Relaxed surfaces of Pd4Se (Cmcm)

Miller indices refer to the conventional cell with roughly a = 4.0 Å, b = 21.4 Å, c = 4.0 Å. A slab's termination, or an adsorbate's site, needn't be the most stable one. Unless it was free, the lattice is the bulk crystal's, which may come from another functional.

A (010) slab (8 Pd and 2 Se atoms), relaxed in RPBE:
10
Lattice="3.9542 0 0 0 3.9299 0 0 0 23.3306" pbc="T T F"
Se 0 0.982 7.077
Pd 1.977 0.982 8.582
Pd 0 2.947 8.578
Pd 0 0.982 10.596
Pd 1.977 2.947 10.692
Pd 1.977 0.982 12.639
Pd 0 2.947 12.734
Pd 1.977 2.947 14.749
Pd 0 0.982 14.753
Se 0 2.947 16.254

A (010) slab with O added as an adsorbate (1 O, 16 Pd and 4 Se atoms), relaxed in RPBE with the first 14 atoms held:
21
Lattice="3.9542 3.9299 0 -3.9542 3.9299 0 0 0 23.3306" pbc="T T F"
Se 0 0.982 5.827
Se 0 4.912 5.827
Pd 0 2.947 7.328
Pd -1.977 4.912 7.332
Pd 1.977 4.912 7.332
Pd 0 6.877 7.328
Pd 0 0.982 9.346
Pd 0 4.912 9.346
Pd -1.977 2.947 9.442
Pd 1.977 2.947 9.442
Pd -1.977 4.912 11.389
Pd 1.977 4.912 11.389
Pd 0 2.947 11.484
Pd 0 6.877 11.484
Pd -0.001 0.978 13.521
Pd -1.979 2.949 13.515
Pd 1.979 2.946 13.515
Pd 0.001 4.917 13.522
Se 0 2.947 14.997
Se 0 6.878 15.038
O 0.006 2.964 16.655

A (010) slab with O2H added as an adsorbate (1 H, 2 O, 16 Pd and 4 Se atoms), relaxed in RPBE with the first 14 atoms held:
23
Lattice="3.9542 3.9299 0 -3.9542 3.9299 0 0 0 23.3306" pbc="T T F"
Se 0 0.982 5.827
Se 0 4.912 5.827
Pd 0 2.947 7.328
Pd -1.977 4.912 7.332
Pd 1.977 4.912 7.332
Pd 0 6.877 7.328
Pd 0 0.982 9.346
Pd 0 4.912 9.346
Pd -1.977 2.947 9.442
Pd 1.977 2.947 9.442
Pd -1.977 4.912 11.389
Pd 1.977 4.912 11.389
Pd 0 2.947 11.484
Pd 0 6.877 11.484
Pd -0.013 0.971 13.515
Pd -1.996 2.958 13.477
Pd 1.963 2.952 13.502
Pd -0.011 4.94 13.526
Se -0.035 2.952 14.979
Se -0.077 6.931 15.092
O 2.623 3.677 16.659
O 3.268 3.477 17.922
H -0.303 0.432 18.096

A (010) slab with O2H added as an adsorbate (1 H, 2 O, 16 Pd and 4 Se atoms), relaxed in RPBE with the first 14 atoms held:
23
Lattice="3.9542 3.9299 0 -3.9542 3.9299 0 0 0 23.3306" pbc="T T F"
Se 0 0.982 5.827
Se 0 4.912 5.827
Pd 0 2.947 7.328
Pd -1.977 4.912 7.332
Pd 1.977 4.912 7.332
Pd 0 6.877 7.328
Pd 0 0.982 9.346
Pd 0 4.912 9.346
Pd -1.977 2.947 9.442
Pd 1.977 2.947 9.442
Pd -1.977 4.912 11.389
Pd 1.977 4.912 11.389
Pd 0 2.947 11.484
Pd 0 6.877 11.484
Pd -0.007 0.988 13.509
Pd -1.988 2.959 13.496
Pd 1.972 2.957 13.521
Pd -0.008 4.928 13.505
Se -0.014 2.959 14.988
Se -0.038 6.934 15.046
O 3.474 3.677 17.017
O 2.355 4.547 17.182
H 1.669 3.931 17.512
